Relaxed structures: SrO3

Films of SrO3 with (100) faces were cut to different thicknesses. Each has the bulk's composition, and bare surfaces. The in-plane lattice was held at the bulk's, and all atoms relaxed.

SrO3 (Aea2), relaxed in r2SCAN+D3(BJ):
{"group": "Aea2", "cell": {"a": 5.815, "b": 6.538, "c": 5.92}, "sites": [["O", "4a", 0, 0, 0.4728], ["O", "8b", 0.1188, 0.1442, 0.6174], ["Sr", "4a", 0, 0, 0.001]]}

The (100) surface of SrO3 (Aea2), 8.8 Å film, relaxed in HSE06:
12
Lattice="4.3712 0.037 0 -0.3421 4.358 0 0 0 20.2897" pbc="T T F"
O 1.84 3.37 6.463
O 1.904 2.13 7.152
Sr -0.328 4.331 7.177
O 3.143 2.097 7.874
O 0.75 4.252 9.403
Sr 2.008 2.191 10.145
O 3.907 4.262 10.145
O 4.171 1.116 10.887
O 1.816 3.313 12.415
Sr 4.343 0.049 13.112
O 1.957 2.082 13.137
O 3.198 2.125 13.827

The (100) surface of SrO3 (Aea2), 8.8 Å film, relaxed in PBEsol:
12
Lattice="4.3846 0.0007 0 -0.3795 4.3682 0 0 0 20.2897" pbc="T T F"
O 1.789 3.371 6.595
O 1.88 2.112 7.266
Sr -0.376 4.341 7.278
O 3.181 2.061 7.937
O 0.756 4.237 9.437
Sr 1.993 2.174 10.145
O 3.881 4.234 10.145
O 4.156 1.12 10.853
O 1.778 3.348 12.353
Sr 4.357 0.002 13.012
O 1.941 2.056 13.023
O 3.204 2.075 13.694

The (100) surface of SrO3 (Aea2), 8.8 Å film, relaxed in r2SCAN:
12
Lattice="4.4172 -0.0121 0 -0.395 4.3995 0 0 0 20.2897" pbc="T T F"
O 1.794 3.375 6.596
O 1.887 2.117 7.284
Sr -0.385 4.372 7.267
O 3.204 2.06 7.923
O 0.751 4.267 9.444
Sr 2.008 2.19 10.145
O 3.901 4.255 10.145
O 4.186 1.119 10.845
O 1.774 3.371 12.367
Sr 4.389 -0.005 13.022
O 1.945 2.063 13.005
O 3.207 2.08 13.694

The (100) surface of SrO3 (Aea2), 8.8 Å film, relaxed in r2SCAN+D3(BJ):
12
Lattice="4.41 -0.0272 0 -0.4094 4.3911 0 0 0 20.2897" pbc="T T F"
O 1.779 3.358 6.609
O 1.874 2.101 7.299
Sr -0.394 4.368 7.277
O 3.195 2.041 7.928
O 0.739 4.254 9.452
Sr 2.001 2.182 10.145
O 3.878 4.23 10.145
O 4.174 1.105 10.838
O 1.756 3.36 12.362
Sr 4.386 -0.014 13.013
O 1.93 2.049 12.991
O 3.191 2.063 13.68

The (100) surface of SrO3 (Aea2), 11.7 Å film, relaxed in HSE06:
16
Lattice="4.3712 0.037 0 -0.3421 4.358 0 0 0 23.2207" pbc="T T F"
O 1.852 3.371 6.416
O 1.917 2.131 7.102
Sr -0.314 4.33 7.13
O 3.159 2.095 7.82
O 0.737 4.253 9.368
Sr 2.019 2.184 10.083
O 3.901 4.277 10.125
O 4.184 1.131 10.869
O 1.828 3.291 12.352
O 1.887 2.079 13.096
Sr -0.338 4.344 13.138
O 3.094 2.093 13.853
O 0.802 4.255 15.401
Sr 2.042 2.17 16.091
O 3.931 4.328 16.119
O 4.209 1.211 16.805

The (100) surface of SrO3 (Aea2), 11.7 Å film, relaxed in PBEsol:
16
Lattice="4.3846 0.0007 0 -0.3795 4.3682 0 0 0 23.2207" pbc="T T F"
O 1.802 3.374 6.6
O 1.895 2.111 7.263
Sr -0.362 4.338 7.28
O 3.199 2.058 7.927
O 0.742 4.237 9.452
Sr 2 2.167 10.125
O 3.871 4.249 10.173
O 4.164 1.133 10.882
O 1.782 3.316 12.339
O 1.868 2.064 13.048
Sr 4.003 4.352 13.096
O 3.124 2.054 13.768
O 0.817 4.241 15.293
Sr 2.02 2.155 15.941
O 3.898 4.295 15.958
O 4.184 1.19 16.621

The (100) surface of SrO3 (Aea2), 11.7 Å film, relaxed in r2SCAN:
16
Lattice="4.4172 -0.0121 0 -0.395 4.3995 0 0 0 23.2207" pbc="T T F"
O 1.803 3.38 6.598
O 1.898 2.117 7.277
Sr -0.375 4.371 7.268
O 3.217 2.058 7.912
O 0.736 4.267 9.458
Sr 2.012 2.182 10.126
O 3.888 4.271 10.169
O 4.192 1.134 10.871
O 1.786 3.339 12.35
O 1.877 2.077 13.052
Sr -0.394 4.388 13.095
O 3.142 2.061 13.763
O 0.811 4.264 15.309
O 3.909 4.31 15.944
Sr 2.031 2.166 15.952
O 4.209 1.174 16.623

The (100) surface of SrO3 (Aea2), 11.7 Å film, relaxed in r2SCAN+D3(BJ):
16
Lattice="4.41 -0.0272 0 -0.4094 4.3911 0 0 0 23.2207" pbc="T T F"
O 1.786 3.363 6.625
O 1.883 2.101 7.305
Sr -0.385 4.367 7.291
O 3.207 2.039 7.928
O 0.724 4.253 9.476
Sr 2.004 2.176 10.136
O 3.865 4.246 10.179
O 4.178 1.122 10.87
O 1.769 3.331 12.351
O 1.865 2.064 13.042
Sr -0.406 4.385 13.085
O 3.134 2.044 13.744
O 0.797 4.248 15.292
Sr 2.024 2.158 15.93
O 3.883 4.283 15.916
O 4.196 1.154 16.596

The (100) surface of SrO3 (Aea2), 14.7 Å film, relaxed in HSE06:
20
Lattice="4.3712 0.037 0 -0.3421 4.358 0 0 0 26.1518" pbc="T T F"
O 1.85 3.381 6.367
O 1.914 2.14 7.053
Sr -0.317 4.34 7.081
O 3.156 2.104 7.771
O 0.736 4.262 9.32
Sr 2.015 2.194 10.035
O 3.899 4.286 10.074
O 4.18 1.143 10.813
O 1.828 3.276 12.317
O 1.9 2.072 13.076
Sr 4.024 4.389 13.076
O 3.106 2.105 13.835
O 0.776 4.263 15.339
Sr 2.011 2.197 16.117
O 3.932 4.256 16.078
O 4.182 1.103 16.832
O 1.823 3.326 18.381
Sr 4.351 0.06 19.071
O 1.966 2.092 19.099
O 3.208 2.136 19.785

The (100) surface of SrO3 (Aea2), 14.7 Å film, relaxed in PBEsol:
20
Lattice="4.3846 0.0007 0 -0.3795 4.3682 0 0 0 26.1518" pbc="T T F"
O 1.798 3.384 6.601
O 1.89 2.122 7.265
Sr -0.366 4.349 7.281
O 3.195 2.068 7.928
O 0.739 4.246 9.455
Sr 1.994 2.177 10.126
O 3.866 4.26 10.171
O 4.158 1.148 10.873
O 1.783 3.302 12.353
O 1.883 2.054 13.076
Sr 3.994 4.356 13.076
O 3.135 2.063 13.799
O 0.783 4.242 15.279
Sr 1.996 2.175 16.026
O 3.909 4.221 15.981
O 4.166 1.104 16.697
O 1.783 3.362 18.224
Sr 4.364 0.012 18.871
O 1.95 2.067 18.887
O 3.216 2.085 19.551

The (100) surface of SrO3 (Aea2), 14.7 Å film, relaxed in r2SCAN:
20
Lattice="4.4172 -0.0121 0 -0.395 4.3995 0 0 0 26.1518" pbc="T T F"
O 1.798 3.391 6.594
O 1.893 2.128 7.272
Sr -0.379 4.382 7.266
O 3.211 2.068 7.908
O 0.735 4.275 9.456
Sr 2.008 2.192 10.124
O 3.884 4.282 10.161
O 4.188 1.146 10.861
O 1.786 3.322 12.362
O 1.892 2.063 13.076
Sr 4.013 4.377 13.076
O 3.154 2.067 13.79
O 0.778 4.271 15.291
Sr 2.009 2.19 16.027
O 3.929 4.24 15.991
O 4.195 1.103 16.696
O 1.782 3.378 18.244
Sr 4.398 0.002 18.885
O 1.955 2.07 18.88
O 3.222 2.085 19.558

The (100) surface of SrO3 (Aea2), 14.7 Å film, relaxed in r2SCAN+D3(BJ):
20
Lattice="4.41 -0.0272 0 -0.4094 4.3911 0 0 0 26.1518" pbc="T T F"
O 1.782 3.373 6.635
O 1.878 2.111 7.314
Sr -0.389 4.377 7.302
O 3.202 2.049 7.938
O 0.722 4.261 9.488
Sr 1.998 2.184 10.147
O 3.86 4.257 10.184
O 4.173 1.135 10.872
O 1.767 3.314 12.375
O 1.88 2.051 13.076
Sr 3.995 4.357 13.076
O 3.148 2.048 13.777
O 0.768 4.255 15.28
Sr 2.003 2.18 16.005
O 3.906 4.215 15.967
O 4.182 1.089 16.664
O 1.764 3.367 18.213
Sr 4.394 -0.008 18.85
O 1.94 2.054 18.837
O 3.206 2.068 19.517

The (100) surface of SrO3 (Aea2), 17.6 Å film, relaxed in HSE06:
24
Lattice="4.3712 0.037 0 -0.3421 4.358 0 0 0 29.0829" pbc="T T F"
O 1.855 3.379 6.318
O 1.918 2.139 7.005
Sr -0.312 4.337 7.032
O 3.161 2.102 7.721
O 0.744 4.26 9.269
Sr 2.021 2.192 9.986
O 3.906 4.284 10.022
O 4.187 1.14 10.763
O 1.834 3.278 12.268
O 1.908 2.073 13.024
Sr -0.34 4.351 13.028
O 3.116 2.104 13.779
O 0.759 4.264 15.304
Sr 2.017 2.19 16.055
O 3.922 4.27 16.059
O 4.191 1.118 16.815
O 1.83 3.301 18.32
O 1.891 2.086 19.061
Sr -0.335 4.352 19.097
O 3.1 2.099 19.814
O 0.804 4.263 21.362
Sr 2.045 2.177 22.051
O 3.933 4.336 22.078
O 4.211 1.219 22.765

The (100) surface of SrO3 (Aea2), 17.6 Å film, relaxed in PBEsol:
24
Lattice="4.3846 0.0007 0 -0.3795 4.3682 0 0 0 29.0829" pbc="T T F"
O 1.805 3.383 6.598
O 1.897 2.12 7.262
Sr -0.359 4.347 7.28
O 3.201 2.066 7.927
O 0.747 4.245 9.452
Sr 2.002 2.175 10.125
O 3.874 4.259 10.168
O 4.167 1.146 10.873
O 1.789 3.3 12.352
O 1.891 2.051 13.071
Sr 4.001 4.351 13.075
O 3.145 2.058 13.79
O 0.763 4.241 15.293
Sr 1.998 2.166 16.007
O 3.893 4.235 16.012
O 4.171 1.117 16.731
O 1.785 3.329 18.21
O 1.871 2.075 18.915
Sr 4.005 4.36 18.958
O 3.129 2.061 19.631
O 0.819 4.25 21.156
Sr 2.023 2.163 21.803
O 3.9 4.304 21.821
O 4.187 1.199 22.485

The (100) surface of SrO3 (Aea2), 17.6 Å film, relaxed in r2SCAN:
24
Lattice="4.4172 -0.0121 0 -0.395 4.3995 0 0 0 29.0829" pbc="T T F"
O 1.806 3.387 6.595
O 1.901 2.124 7.274
Sr -0.372 4.379 7.265
O 3.22 2.066 7.909
O 0.742 4.273 9.455
Sr 2.013 2.189 10.123
O 3.89 4.28 10.16
O 4.194 1.144 10.859
O 1.791 3.322 12.361
O 1.899 2.062 13.069
Sr 4.02 4.374 13.074
O 3.163 2.063 13.779
O 0.757 4.269 15.304
Sr 2.008 2.18 16.009
O 3.91 4.256 16.013
O 4.197 1.117 16.722
O 1.788 3.35 18.224
O 1.879 2.086 18.923
Sr -0.393 4.395 18.96
O 3.148 2.067 19.628
O 0.814 4.271 21.174
Sr 2.034 2.174 21.817
O 3.912 4.318 21.809
O 4.212 1.182 22.488

The (100) surface of SrO3 (Aea2), 17.6 Å film, relaxed in r2SCAN+D3(BJ):
24
Lattice="4.41 -0.0272 0 -0.4094 4.3911 0 0 0 29.0829" pbc="T T F"
O 1.788 3.37 6.646
O 1.885 2.108 7.326
Sr -0.383 4.374 7.313
O 3.208 2.046 7.95
O 0.73 4.258 9.499
Sr 2.006 2.182 10.158
O 3.867 4.254 10.195
O 4.18 1.132 10.882
O 1.772 3.315 12.386
O 1.887 2.049 13.082
Sr 4.001 4.355 13.087
O 3.157 2.045 13.779
O 0.748 4.254 15.304
Sr 2.001 2.173 15.996
O 3.887 4.231 16.001
O 4.182 1.106 16.697
O 1.77 3.341 18.2
Sr 0.006 0 18.925
O 1.867 2.072 18.888
O 3.139 2.049 19.584
O 0.798 4.255 21.133
Sr 2.027 2.165 21.77
O 3.885 4.29 21.757
O 4.198 1.161 22.437
